Relaxed point defects in Tm2TiO5 (Pnma)

Each is one defect in a periodic cell, named by the atoms that it adds and removes. Nearby atoms may have rearranged, and its site needn't be the most stable one. Unless it was free, the lattice is the bulk crystal's, which may come from another functional.

One interstitial Cl atom (ClO60Ti12Tm24, charge -1), relaxed in HSE06:
97
Lattice="10.1788 0 0 0 10.8595 0 0 0 11.119" pbc="T T T"
O 2.436 8.146 0.447
O 2.276 0.893 0.499
O 2.276 4.539 0.499
Tm 3.708 2.716 0.623
Tm 3.702 6.352 0.616
Tm 3.702 9.94 0.617
O 5.037 0.927 1.175
O 5.037 4.506 1.175
O 5.02 8.146 1.185
O 7.77 0.905 1.296
Ti 8.441 2.716 1.324
O 7.771 4.528 1.297
Ti 8.417 6.354 1.347
O 7.639 8.146 1.339
Ti 8.417 9.938 1.346
O 10.167 2.716 1.7
O 10.06 10.059 2.047
O 10.058 6.233 2.053
Tm 1.219 0.918 2.527
Tm 1.219 4.515 2.527
O 2.509 6.338 2.549
Tm 1.206 8.146 2.5
O 2.509 9.955 2.549
O 2.55 2.716 2.551
O 7.597 2.716 3.016
O 7.521 6.332 3.003
O 7.522 9.961 3.003
Tm 6.283 0.913 3.07
Tm 6.283 4.519 3.07
Tm 6.236 8.146 3.091
O 5.077 2.716 3.89
O 5.04 6.322 3.899
O 5.04 9.97 3.899
O 2.67 0.906 4.295
Ti 3.352 2.716 4.265
O 2.67 4.526 4.294
Ti 3.315 6.354 4.279
O 2.681 8.146 4.277
Ti 3.315 9.938 4.279
O 10.14 0.984 4.401
O 10.14 4.448 4.402
O 10.157 8.147 4.456
Tm 8.812 2.716 4.94
Tm 8.842 6.318 4.867
Tm 8.841 9.974 4.868
O 7.39 0.902 5.049
O 7.39 4.531 5.048
O 7.415 8.146 5.04
O 2.816 2.716 6.071
O 2.759 6.347 6.094
O 2.759 9.945 6.094
Tm 1.373 0.922 6.19
Tm 1.373 4.51 6.19
Tm 1.273 8.146 6.397
O 0.009 6.202 6.663
O 0.009 10.091 6.663
O 0.06 2.716 6.77
O 7.519 2.716 6.835
O 7.526 6.337 6.834
Ti 6.876 8.146 6.848
O 7.526 9.955 6.835
Ti 6.853 0.903 6.857
Ti 6.853 4.53 6.857
O 5.126 0.917 7.239
O 5.126 4.517 7.238
O 5.161 8.146 7.214
Tm 3.922 6.31 8.042
Tm 3.922 9.983 8.042
O 2.594 0.917 8.118
Tm 3.886 2.717 8.057
O 2.593 4.516 8.118
O 2.787 8.146 8.147
O 0.291 8.147 8.524
O 7.665 0.907 8.566
Tm 8.96 2.717 8.628
O 7.665 4.526 8.566
Tm 8.984 6.349 8.591
O 7.687 8.146 8.594
Tm 8.983 9.943 8.591
O 0.012 0.897 9.425
O 0.012 4.536 9.426
Ti 1.764 8.146 9.715
Ti 1.737 0.908 9.809
O 2.408 2.716 9.847
Ti 1.737 4.524 9.809
O 2.376 6.335 9.81
O 2.376 9.957 9.81
O 5.135 2.716 9.941
O 5.127 6.324 9.948
O 5.128 9.969 9.948
Tm 6.475 0.905 10.508
Tm 6.476 4.528 10.509
Tm 6.461 8.146 10.512
O 7.885 2.717 10.629
O 7.826 6.308 10.637
O 7.828 9.984 10.637
Cl 9.971 8.141 11.089

One interstitial P atom (O60PTi12Tm24, charge -3), loosely relaxed in r2SCAN:
97
Lattice="10.1788 0 0 0 10.8595 0 0 0 11.119" pbc="T T T"
P 0.357 9.962 0.104
O 2.486 0.968 0.511
O 2.323 4.525 0.521
O 2.482 8.085 0.514
Tm 3.72 2.728 0.613
Tm 3.72 6.324 0.614
Tm 3.774 9.956 0.637
O 5.104 0.922 1.184
O 5.071 4.526 1.185
O 5.104 8.129 1.184
O 7.812 0.918 1.284
Ti 8.464 2.712 1.296
O 7.781 4.526 1.267
Ti 8.464 6.339 1.296
O 7.815 8.134 1.284
Ti 8.493 9.956 1.3
O 0.025 2.723 1.671
O 0.025 6.329 1.67
Tm 1.184 0.825 2.432
Tm 1.183 8.226 2.436
Tm 1.242 4.526 2.505
O 2.574 9.956 2.529
O 2.526 2.712 2.559
O 2.527 6.339 2.559
O 9.925 9.955 2.721
O 7.614 2.727 3.003
O 7.615 6.324 3.003
O 7.452 9.956 2.984
Tm 6.309 0.906 3.073
Tm 6.308 4.525 3.062
Tm 6.31 8.146 3.073
O 5.077 2.718 3.874
O 5.078 6.333 3.873
O 5.068 9.955 3.93
O 2.667 0.893 4.3
Ti 3.333 2.688 4.263
O 2.678 4.526 4.3
O 10.12 4.526 4.337
Ti 3.335 6.363 4.263
O 2.665 8.159 4.301
Ti 3.33 9.957 4.287
O 0.006 1.075 4.473
O 0.006 7.974 4.47
Tm 8.932 9.955 4.697
Tm 8.814 2.731 4.929
Tm 8.814 6.32 4.929
O 7.439 0.899 5.034
O 7.349 4.525 5.039
O 7.439 8.153 5.034
O 2.787 2.702 6.089
O 2.79 6.349 6.089
O 2.773 9.956 6.099
Tm 1.384 4.527 6.173
Tm 1.329 0.918 6.293
Tm 1.334 8.134 6.284
O 0.042 2.827 6.707
O 0.044 6.23 6.709
O 0.025 9.952 6.664
O 7.511 2.724 6.817
O 7.511 6.327 6.817
Ti 6.865 0.882 6.853
Ti 6.802 4.525 6.854
Ti 6.864 8.169 6.853
O 7.447 9.955 6.853
O 5.12 0.94 7.231
O 5.067 4.526 7.248
O 5.119 8.111 7.231
Tm 3.961 9.955 8.03
O 2.636 0.874 8.143
Tm 3.843 2.7 8.083
O 2.556 4.527 8.108
Tm 3.841 6.353 8.084
O 2.629 8.177 8.143
O 7.667 0.913 8.579
Tm 8.968 2.728 8.576
O 7.603 4.525 8.569
Tm 8.967 6.323 8.578
O 7.666 8.137 8.578
Tm 9.069 9.955 8.733
O 0.115 1.047 8.958
O 0.107 8.001 8.984
O 10.156 4.525 9.436
O 2.372 2.713 9.848
Ti 1.722 4.526 9.818
O 2.69 9.955 9.821
Ti 1.716 0.788 9.859
O 5.148 2.74 9.946
O 2.373 6.339 9.85
O 5.148 6.311 9.946
Ti 1.714 8.264 9.863
O 5.228 9.955 9.923
Tm 6.492 0.899 10.494
Tm 6.49 4.525 10.492
Tm 6.492 8.152 10.494
O 7.912 2.719 10.602
O 7.91 6.332 10.602
O 7.754 9.955 10.631

One interstitial P atom (O60PTi12Tm24, charge -1), loosely relaxed in r2SCAN:
97
Lattice="10.1788 0 0 0 10.8595 0 0 0 11.119" pbc="T T T"
P 0.264 9.963 0.224
O 2.323 4.526 0.537
O 2.428 0.937 0.577
Tm 3.726 2.728 0.635
Tm 3.724 6.326 0.634
O 2.422 8.116 0.576
Tm 3.777 9.955 0.65
Ti 8.38 9.956 1.141
O 5.086 0.915 1.182
O 7.769 0.916 1.224
O 5.084 4.527 1.184
O 5.085 8.135 1.183
O 7.77 8.135 1.223
Ti 8.484 2.707 1.277
O 7.823 4.526 1.256
Ti 8.484 6.344 1.277
O 0.044 2.707 1.702
O 0.045 6.345 1.702
O 0.07 9.951 1.979
Tm 1.255 4.525 2.519
Tm 1.304 0.945 2.567
O 2.583 2.744 2.596
O 2.584 6.307 2.596
Tm 1.304 8.105 2.569
O 2.584 9.955 2.592
Tm 6.358 0.887 3.05
O 7.649 2.708 2.98
Tm 6.346 4.525 3.05
O 7.65 6.343 2.98
Tm 6.359 8.164 3.05
O 7.654 9.955 3
O 5.138 2.723 3.895
O 5.139 6.329 3.896
O 5.128 9.955 3.888
O 2.726 0.915 4.332
Ti 3.405 2.721 4.309
O 2.714 4.526 4.338
Ti 3.406 6.33 4.31
O 2.726 8.136 4.333
Ti 3.39 9.956 4.298
O 10.166 0.933 4.408
O 10.149 4.526 4.362
O 10.166 8.118 4.409
Tm 8.82 2.722 4.916
Tm 8.82 6.329 4.917
Tm 8.815 9.955 4.893
O 7.417 0.911 5.033
O 7.404 4.526 5.024
O 7.416 8.14 5.033
O 2.8 2.711 6.113
O 2.799 6.34 6.113
O 2.784 9.955 6.097
Tm 1.386 4.525 6.193
Tm 1.37 0.903 6.263
Tm 1.369 8.148 6.264
O 0.053 2.759 6.698
O 0.053 6.291 6.697
O 0.032 9.955 6.697
Ti 6.811 0.919 6.838
O 7.501 2.724 6.797
Ti 6.802 4.525 6.842
O 7.5 6.327 6.797
Ti 6.81 8.132 6.838
O 7.471 9.955 6.81
O 5.077 0.932 7.245
O 5.077 8.12 7.245
O 5.069 4.526 7.252
Tm 3.83 2.703 8.1
O 2.549 4.527 8.143
Tm 3.83 6.35 8.101
Tm 3.888 9.956 8.073
O 2.572 0.887 8.168
O 2.572 8.166 8.168
O 7.622 0.929 8.539
O 7.621 4.525 8.545
O 7.621 8.121 8.539
Tm 8.966 2.716 8.576
Tm 8.965 6.333 8.575
Tm 8.92 9.955 8.572
O 0.032 0.944 9.109
O 0.031 8.104 9.108
O 10.154 4.525 9.417
Ti 1.709 4.527 9.842
Ti 1.683 0.84 9.904
O 2.348 2.703 9.887
O 2.346 6.35 9.887
Ti 1.68 8.215 9.903
O 2.556 9.956 9.855
O 5.14 9.956 9.936
O 5.127 2.743 9.953
O 5.127 6.308 9.952
Tm 6.439 0.93 10.461
Tm 6.495 4.526 10.485
Tm 6.438 8.121 10.461
O 7.676 9.955 10.513
O 7.906 2.723 10.582
O 7.905 6.329 10.582

One interstitial P atom (O60PTi12Tm24, charge +1), loosely relaxed in r2SCAN:
97
Lattice="10.1788 0 0 0 10.8595 0 0 0 11.119" pbc="T T T"
P 0.349 6.502 0.283
O 2.341 0.925 0.535
O 1.309 7.8 0.478
Tm 3.715 2.731 0.613
O 2.388 4.528 0.561
Tm 3.835 6.248 0.671
Tm 3.852 10.114 0.692
O 4.884 8.173 1.115
O 5.097 0.94 1.174
O 5.073 4.531 1.168
O 7.78 4.549 1.215
Ti 8.324 6.404 1.163
O 7.642 8.176 1.214
O 7.815 0.928 1.26
Ti 8.492 2.751 1.282
Ti 8.446 9.983 1.286
O 0.053 2.727 1.707
O 10.158 9.974 1.793
O 10.176 6.1 1.87
Tm 1.235 0.907 2.504
O 2.55 9.911 2.513
O 2.607 2.683 2.576
Tm 1.316 4.439 2.603
O 2.515 6.388 2.565
Tm 1.204 8.22 2.686
O 7.665 2.746 2.984
O 7.641 6.371 2.994
O 7.612 9.953 2.985
Tm 6.359 0.94 3.065
Tm 6.365 4.548 3.055
Tm 6.305 8.15 3.066
O 5.095 6.351 3.817
O 5.104 9.982 3.825
O 5.148 2.719 3.89
O 2.695 0.896 4.279
Ti 3.418 2.702 4.296
O 2.755 4.519 4.313
Ti 3.369 6.347 4.271
O 2.683 8.17 4.346
Ti 3.382 9.972 4.274
O 10.152 0.913 4.378
O 10.176 4.512 4.42
O 10.11 8.151 4.415
Tm 8.84 2.72 4.921
Tm 8.79 6.324 4.92
Tm 8.798 9.984 4.915
O 7.406 0.919 5.021
O 7.406 4.532 5.028
O 7.38 8.157 5.022
O 2.811 2.705 6.104
O 2.8 6.335 6.076
O 2.842 9.989 6.08
Tm 1.391 0.905 6.189
Tm 1.388 4.533 6.244
Tm 1.362 8.15 6.219
O 0.078 2.691 6.715
O 0.045 6.334 6.707
O 0.065 9.985 6.694
Ti 6.82 0.934 6.837
O 7.523 2.72 6.792
Ti 6.812 4.511 6.838
O 7.476 6.335 6.816
Ti 6.836 8.163 6.838
O 7.499 9.978 6.799
O 5.085 0.943 7.248
O 5.079 4.505 7.258
O 5.115 8.177 7.275
Tm 3.928 6.336 8.046
O 2.632 8.193 8.028
Tm 3.941 9.997 8.047
Tm 3.826 2.746 8.101
O 2.571 0.859 8.18
O 2.566 4.597 8.182
O 7.651 0.921 8.538
O 7.641 4.5 8.533
O 7.658 8.169 8.544
Tm 8.996 2.717 8.58
Tm 8.926 6.319 8.576
Tm 8.955 9.978 8.566
O 0.066 8.159 9.098
O 0.007 4.494 9.236
O 0.006 0.889 9.425
Ti 1.753 8.204 9.641
Ti 1.73 0.949 9.854
O 5.126 2.703 9.947
O 2.319 2.756 9.871
Ti 1.683 4.681 9.892
O 5.152 6.307 9.934
O 2.584 6.473 9.871
O 5.172 10.028 9.946
O 2.452 9.872 10.021
Tm 6.465 4.494 10.437
Tm 6.419 8.178 10.409
Tm 6.535 0.94 10.458
O 7.697 6.338 10.521
O 7.927 2.722 10.585
O 7.926 9.964 10.578

One interstitial P atom (O60PTi12Tm24, charge +3), loosely relaxed in r2SCAN:
97
Lattice="10.1788 0 0 0 10.8595 0 0 0 11.119" pbc="T T T"
P 0.749 9.957 0.298
O 1.682 0.411 0.529
O 1.679 8.641 0.529
O 2.379 4.525 0.552
Tm 3.855 2.821 0.698
Tm 3.855 6.23 0.698
Tm 3.829 9.955 0.658
O 4.894 0.901 1.143
O 4.895 8.15 1.144
O 5.116 4.526 1.18
O 7.641 0.891 1.256
Ti 8.461 2.706 1.306
O 7.838 4.526 1.274
Ti 8.461 6.345 1.306
O 7.642 8.161 1.256
Ti 8.265 9.956 1.285
O 10.138 9.957 1.746
O 0.009 2.682 1.755
O 0.009 6.369 1.755
O 2.56 2.671 2.52
Tm 1.217 4.526 2.492
O 2.56 6.381 2.52
O 2.467 9.956 2.636
Tm 1.225 0.987 2.712
Tm 1.225 8.065 2.712
O 7.628 2.694 3
O 7.628 6.358 3
O 7.596 9.955 3.016
Tm 6.279 0.922 3.111
Tm 6.371 4.526 3.091
Tm 6.28 8.129 3.11
O 5.105 2.74 3.836
O 5.105 6.311 3.835
O 5.076 9.955 3.838
O 2.67 4.526 4.233
Ti 3.382 2.739 4.284
Ti 3.381 6.312 4.284
Ti 3.353 9.955 4.304
O 2.699 0.934 4.367
O 10.117 0.895 4.433
O 10.15 4.525 4.37
O 2.699 8.117 4.366
O 10.117 8.156 4.432
Tm 8.82 2.73 4.92
Tm 8.82 6.321 4.92
O 7.381 0.905 5.037
O 7.415 4.526 5.034
O 7.381 8.147 5.037
Tm 8.782 9.955 4.97
O 2.855 2.777 6.095
O 2.855 6.274 6.095
O 2.798 9.955 6.107
Tm 1.365 0.921 6.236
Tm 1.392 4.526 6.185
Tm 1.365 8.131 6.235
O 0.079 2.757 6.696
O 0.079 6.295 6.696
O 0.06 9.955 6.708
O 7.528 2.724 6.812
Ti 6.848 4.526 6.841
O 7.528 6.327 6.812
O 7.505 9.955 6.842
Ti 6.857 0.921 6.856
Ti 6.857 8.131 6.856
O 5.113 4.526 7.247
O 5.134 0.93 7.291
O 5.134 8.121 7.291
Tm 3.987 9.955 8.005
O 2.669 0.947 8.05
Tm 3.963 2.75 8.057
Tm 3.963 6.301 8.057
O 2.668 8.104 8.05
O 2.612 4.526 8.244
O 7.686 0.919 8.565
Tm 8.987 2.739 8.569
O 7.674 4.526 8.552
Tm 8.987 6.313 8.569
O 7.686 8.132 8.565
Tm 8.98 9.955 8.579
O 0.104 0.965 9.042
O 0.103 8.086 9.045
O 0.046 4.526 9.448
Ti 1.76 0.922 9.62
Ti 1.76 8.129 9.62
O 2.555 9.955 9.761
Ti 1.76 4.526 9.89
O 2.418 2.609 10.033
O 5.187 2.762 9.965
O 5.187 6.288 9.966
O 2.418 6.443 10.034
O 5.186 9.955 9.972
Tm 6.469 0.937 10.418
Tm 6.469 8.114 10.419
Tm 6.58 4.526 10.461
O 7.958 2.692 10.601
O 7.958 6.359 10.601
O 7.858 9.955 10.594

One interstitial P atom (O60PTi12Tm24, charge +5), loosely relaxed in r2SCAN:
97
Lattice="10.1788 0 0 0 10.8595 0 0 0 11.119" pbc="T T T"
Tm 3.588 9.802 0.431
O 2.327 0.876 0.501
O 2.23 8.131 0.496
Tm 3.588 2.805 0.65
O 2.276 4.531 0.575
Tm 3.706 6.329 0.636
O 5.022 8.144 1.123
O 7.616 0.965 1.206
Ti 8.446 2.777 1.185
O 5.01 4.532 1.164
O 7.757 4.542 1.19
Ti 8.493 6.33 1.233
O 7.814 8.159 1.222
Ti 8.415 9.976 1.255
O 0.029 2.753 1.525
O 0.043 6.353 1.7
O 10.167 9.969 1.698
O 4.633 0.642 1.918
Tm 0.991 0.986 2.338
Tm 1.224 4.551 2.533
Tm 1.164 8.13 2.5
O 2.672 10.07 2.536
O 2.533 6.426 2.639
O 2.497 2.548 2.699
O 7.679 6.334 2.94
Tm 6.388 8.088 2.935
O 7.781 2.791 2.976
Tm 6.343 4.564 3.032
O 7.606 9.988 2.966
P 3.912 10.776 3.059
Tm 6.58 1.072 3.162
O 4.98 9.798 3.643
O 5.204 2.814 3.856
O 5.148 6.374 3.866
O 3.536 0.667 4.321
Ti 3.466 2.778 4.295
O 2.767 4.518 4.273
Ti 3.418 6.306 4.287
O 0.138 0.919 4.366
O 10.172 4.542 4.376
O 0.037 8.134 4.395
O 2.867 8.217 4.478
Tm 8.808 6.318 4.896
Tm 8.892 9.958 4.878
O 7.529 0.931 5.028
Tm 8.852 2.802 4.951
O 7.427 4.543 5.021
O 7.45 8.186 4.966
Ti 3.945 9.371 5.303
O 2.769 2.589 6.006
O 2.768 6.315 6.083
Tm 1.375 4.519 6.176
Tm 1.241 0.942 6.329
Tm 1.247 8.077 6.288
O 2.666 10.033 6.284
O 0.041 2.75 6.738
O 10.176 6.305 6.714
Ti 6.816 8.218 6.714
O 4.958 8.574 6.669
O 0.025 9.941 6.717
O 7.529 9.976 6.742
Ti 6.831 0.933 6.824
O 7.457 2.734 6.796
Ti 6.759 4.545 6.811
O 7.374 6.389 6.759
O 5.086 0.858 7.232
O 5.02 4.482 7.234
Tm 3.867 2.705 8.083
O 2.503 4.474 8.123
Tm 3.792 6.216 8.087
O 2.562 0.952 8.179
O 2.676 8.118 8.151
Tm 3.832 10.05 8.231
O 7.657 0.907 8.506
O 7.57 4.551 8.51
O 7.497 8.189 8.486
Tm 8.942 2.776 8.578
Tm 8.861 6.345 8.565
Tm 8.947 9.938 8.577
O 10.153 8.109 9.237
O 10.136 0.934 9.345
O 10.103 4.561 9.406
Ti 1.664 0.949 9.837
Ti 1.642 4.523 9.842
Ti 1.676 8.085 9.762
O 2.27 9.937 9.812
O 2.332 2.745 9.904
O 2.357 6.294 9.861
O 5.102 6.354 9.906
O 5.11 10.035 10.01
O 5.069 2.602 10.058
Tm 6.56 0.928 10.312
O 7.859 2.741 10.521
Tm 6.422 4.548 10.455
Tm 6.469 8.131 10.472
O 7.853 6.361 10.563
O 7.891 9.967 10.566

One interstitial P atom (O60PTi12Tm24, charge -2, atomic moments summing to 0.6 μB), loosely relaxed in r2SCAN:
97
Lattice="10.1788 0 0 0 10.8595 0 0 0 11.119" pbc="T T T"
P 0.293 9.959 0.038
O 2.41 0.926 0.532
O 2.318 4.525 0.522
O 2.41 8.125 0.533
Tm 3.71 2.712 0.619
Tm 3.71 6.339 0.619
Tm 3.785 9.955 0.646
O 5.085 0.918 1.179
O 5.056 4.525 1.179
O 5.085 8.133 1.179
O 7.804 0.909 1.288
Ti 8.465 2.712 1.299
O 7.781 4.526 1.26
Ti 8.465 6.339 1.299
O 7.805 8.143 1.288
Ti 8.497 9.956 1.335
O 0.023 2.722 1.7
O 0.023 6.33 1.698
Tm 1.202 0.879 2.523
Tm 1.244 4.526 2.512
Tm 1.202 8.173 2.523
O 2.543 9.956 2.539
O 2.542 2.719 2.569
O 2.542 6.333 2.569
O 9.967 9.955 2.667
O 7.612 2.727 2.999
O 7.613 6.325 2.999
O 7.462 9.955 2.993
Tm 6.304 0.911 3.072
Tm 6.308 4.526 3.055
Tm 6.304 8.14 3.072
O 5.089 2.72 3.885
O 5.089 6.331 3.884
O 5.063 9.955 3.908
O 2.671 0.901 4.312
Ti 3.35 2.701 4.28
O 2.686 4.526 4.311
Ti 3.35 6.351 4.279
O 2.67 8.151 4.312
Ti 3.331 9.956 4.289
O 10.128 4.526 4.351
O 0.006 1.069 4.47
O 0.006 7.982 4.469
Tm 8.933 9.955 4.693
Tm 8.813 2.738 4.927
Tm 8.813 6.314 4.927
O 7.44 0.899 5.025
O 7.355 4.526 5.035
O 7.44 8.152 5.025
O 2.795 2.707 6.1
O 2.796 6.344 6.099
O 2.78 9.955 6.101
Tm 1.385 4.526 6.188
Tm 1.344 0.926 6.291
Tm 1.346 8.126 6.287
O 0.025 9.954 6.629
O 0.047 2.815 6.714
O 0.048 6.238 6.714
Ti 6.85 0.897 6.833
O 7.511 2.724 6.812
O 7.511 6.327 6.811
Ti 6.849 8.154 6.833
O 7.459 9.955 6.838
Ti 6.806 4.526 6.852
O 5.11 0.941 7.215
O 5.109 8.111 7.215
O 5.073 4.526 7.256
Tm 3.967 9.955 8.033
O 2.64 0.876 8.144
Tm 3.856 2.704 8.089
O 2.566 4.526 8.127
Tm 3.855 6.348 8.09
O 2.637 8.175 8.144
O 7.651 0.918 8.559
Tm 8.971 2.725 8.576
O 7.613 4.525 8.566
Tm 8.971 6.326 8.576
O 7.651 8.132 8.559
Tm 8.99 9.955 8.564
O 0.105 0.994 8.953
O 0.101 8.056 8.964
O 10.161 4.526 9.432
Ti 1.717 0.801 9.842
Ti 1.721 4.526 9.826
Ti 1.716 8.251 9.844
O 2.686 9.955 9.826
O 2.365 2.699 9.861
O 2.365 6.352 9.862
O 5.251 9.955 9.936
O 5.15 2.728 9.954
O 5.15 6.324 9.953
Tm 6.51 0.895 10.494
Tm 6.484 4.526 10.491
Tm 6.51 8.156 10.494
O 7.921 2.711 10.601
O 7.92 6.34 10.601
O 7.85 9.955 10.607

One interstitial P atom (O60PTi12Tm24, atomic moments summing to 0.6 μB), loosely relaxed in r2SCAN:
97
Lattice="10.1788 0 0 0 10.8595 0 0 0 11.119" pbc="T T T"
O 2.293 0.911 0.534
O 2.293 4.519 0.534
Tm 3.701 2.716 0.639
O 2.544 8.144 0.601
Tm 3.77 6.304 0.672
Tm 3.769 9.987 0.673
O 5.063 0.937 1.177
O 5.063 4.495 1.178
O 5.066 8.146 1.197
O 7.811 0.894 1.254
Ti 8.469 2.717 1.292
O 7.808 4.54 1.254
Ti 8.45 6.377 1.285
O 7.635 8.145 1.302
Ti 8.449 9.914 1.279
O 0.023 2.716 1.705
O 10.166 6.319 1.859
O 10.166 9.968 1.859
Tm 1.224 0.912 2.53
Tm 1.224 4.519 2.53
Tm 1.287 8.144 2.543
O 2.553 2.715 2.572
O 2.549 6.312 2.579
O 2.548 9.978 2.579
Tm 6.335 0.91 3.048
O 7.634 2.717 2.991
Tm 6.334 4.523 3.049
O 7.614 6.34 2.994
O 7.614 9.952 2.993
Tm 6.286 8.146 3.076
O 5.111 2.716 3.879
O 5.106 6.31 3.873
O 5.105 9.982 3.872
O 2.682 0.915 4.318
Ti 3.375 2.716 4.281
O 2.683 4.516 4.318
Ti 3.372 6.32 4.281
O 2.724 8.145 4.306
Ti 3.372 9.972 4.281
O 10.133 0.925 4.407
O 10.133 4.506 4.408
O 10.157 8.145 4.401
Tm 8.807 2.716 4.926
Tm 8.813 6.335 4.895
Tm 8.813 9.955 4.895
O 7.39 0.909 5.024
O 7.39 4.523 5.024
O 7.409 8.146 5.04
O 2.782 2.715 6.097
O 2.778 6.329 6.087
O 2.778 9.962 6.086
Tm 1.374 0.911 6.204
Tm 1.374 4.52 6.204
Tm 1.388 8.146 6.214
O 0.042 2.716 6.749
O 0.027 6.321 6.72
O 0.026 9.97 6.721
Ti 6.785 0.923 6.821
O 7.488 2.717 6.799
Ti 6.785 4.51 6.822
O 7.458 6.321 6.8
Ti 6.805 8.146 6.839
O 7.456 9.97 6.8
O 5.053 0.919 7.231
O 5.053 4.514 7.229
O 5.071 8.145 7.243
O 2.547 0.894 8.139
Tm 3.849 2.716 8.07
O 2.547 4.538 8.139
Tm 3.852 6.346 8.065
O 2.558 8.146 8.111
Tm 3.853 9.945 8.064
O 7.611 0.935 8.54
O 7.61 4.498 8.541
Tm 8.881 6.275 8.532
O 7.636 8.146 8.538
Tm 8.878 10.017 8.533
Tm 8.948 2.716 8.611
O 10.155 8.141 9.181
O 10.156 0.887 9.414
O 10.157 4.545 9.413
Ti 1.717 0.902 9.84
Ti 1.717 4.53 9.84
O 2.375 2.715 9.861
O 5.122 2.72 9.945
O 2.439 6.328 9.901
O 5.136 6.328 9.948
O 2.44 9.962 9.9
O 5.132 9.963 9.948
Ti 1.88 8.146 9.96
Tm 6.465 0.921 10.49
Tm 6.468 4.515 10.49
Tm 6.426 8.146 10.483
O 7.878 2.717 10.598
O 7.842 6.326 10.571
O 7.822 9.973 10.569
P 9.961 8.177 10.86

One interstitial P atom (O60PTi12Tm24, charge +2, atomic moments summing to 0.8 μB), loosely relaxed in r2SCAN:
97
Lattice="10.1788 0 0 0 10.8595 0 0 0 11.119" pbc="T T T"
P 0.607 9.983 0.415
O 1.547 8.667 0.542
O 1.606 0.408 0.564
O 2.382 4.525 0.56
Tm 3.85 2.818 0.688
Tm 3.855 6.225 0.69
Tm 3.819 9.957 0.655
O 4.903 0.898 1.13
O 4.889 8.151 1.127
O 7.696 0.899 1.213
O 5.116 4.522 1.179
O 7.671 8.145 1.212
Ti 8.335 9.939 1.168
Ti 8.478 2.699 1.293
O 7.837 4.524 1.267
Ti 8.473 6.344 1.291
O 0.024 2.696 1.767
O 0.019 6.359 1.766
O 0.02 9.997 1.977
O 2.583 2.669 2.529
Tm 1.23 4.528 2.5
O 2.574 6.392 2.523
O 2.556 9.954 2.622
Tm 1.232 0.981 2.743
Tm 1.225 8.084 2.73
O 7.645 2.691 2.988
O 7.642 6.359 2.988
O 7.664 9.948 3.004
Tm 6.345 0.882 3.074
Tm 6.381 4.523 3.08
Tm 6.336 8.164 3.079
O 5.127 2.723 3.836
O 5.121 6.326 3.829
O 5.117 9.955 3.862
O 2.697 4.528 4.234
Ti 3.407 2.734 4.286
Ti 3.401 6.321 4.281
Ti 3.389 9.956 4.309
O 2.72 0.93 4.379
O 10.163 4.528 4.373
O 2.713 8.123 4.373
O 10.131 0.927 4.464
O 10.129 8.128 4.451
Tm 8.826 2.735 4.924
Tm 8.825 6.318 4.922
Tm 8.793 9.956 4.932
O 7.395 0.912 5.026
O 7.411 4.527 5.023
O 7.392 8.138 5.028
O 2.854 2.777 6.099
O 2.856 6.276 6.096
O 2.803 9.953 6.105
Tm 1.396 4.527 6.182
Tm 1.367 8.138 6.243
Tm 1.367 0.915 6.254
O 0.082 2.772 6.704
O 0.083 6.289 6.706
O 0.062 9.951 6.697
Ti 6.841 0.925 6.837
O 7.523 2.73 6.797
Ti 6.833 4.526 6.836
O 7.524 6.322 6.799
Ti 6.844 8.127 6.838
O 7.484 9.956 6.821
O 5.114 0.94 7.264
O 5.101 4.523 7.256
O 5.118 8.108 7.271
Tm 3.985 9.954 8.014
O 2.645 0.924 8.077
Tm 3.929 2.73 8.077
Tm 3.936 6.312 8.071
O 2.644 8.114 8.068
O 2.599 4.525 8.258
O 7.66 0.937 8.538
O 7.666 4.527 8.54
O 7.666 8.115 8.538
Tm 8.983 2.737 8.561
Tm 8.986 6.316 8.565
Tm 8.952 9.959 8.567
O 0.068 0.948 9.019
O 0.072 8.113 9.051
O 0.038 4.525 9.462
Ti 1.711 0.848 9.662
Ti 1.728 8.179 9.654
O 2.63 9.942 9.791
Ti 1.75 4.514 9.904
O 5.188 9.958 9.942
O 5.173 2.762 9.96
O 5.174 6.284 9.959
O 2.378 2.579 10.058
O 2.384 6.464 10.06
Tm 6.469 0.923 10.414
Tm 6.461 8.128 10.405
Tm 6.576 4.522 10.458
O 7.78 9.954 10.498
O 7.96 2.709 10.584
O 7.958 6.343 10.583
